Relaxed surfaces of Li5Ti4Hf3Te14 (P-3m1)

Miller indices refer to the conventional cell with roughly a = 4.0 Å, c = 48.8 Å. A slab's termination, or an adsorbate's site, needn't be the most stable one. Unless it was free, the lattice is the bulk crystal's, which may come from another functional.

A (0001) slab (3 Hf, 5 Li, 14 Te and 4 Ti atoms, net moment 4.2 μB), relaxed in r2SCAN with the first 20 atoms held:
26
Lattice="4.0099 0 0 -2.005 3.4727 0 0 0 60.1349" pbc="T T F"
Te 0 2.315 14.461
Hf 0 0 16.164
Te 2.005 1.158 17.956
Li 0 0 19.857
Te 0 2.315 21.577
Ti 0 0 23.225
Te 2.005 1.158 24.856
Li 0 0 26.666
Te 0 2.315 28.469
Ti 0 0 30.105
Te 2.005 1.158 31.741
Li 0 0 33.548
Te 0 2.315 35.355
Ti 0 0 36.991
Te 2.005 1.158 38.627
Li 0 0 40.43
Te 0 2.315 42.24
Ti 0 0 43.871
Te 2.005 1.158 45.519
Li 0 0 47.239
Te 0 2.315 7.494
Hf 0 0 9.226
Te 2.005 1.158 10.964
Te 0 2.315 49.15
Hf 0 0 50.937
Te 2.005 1.158 52.642
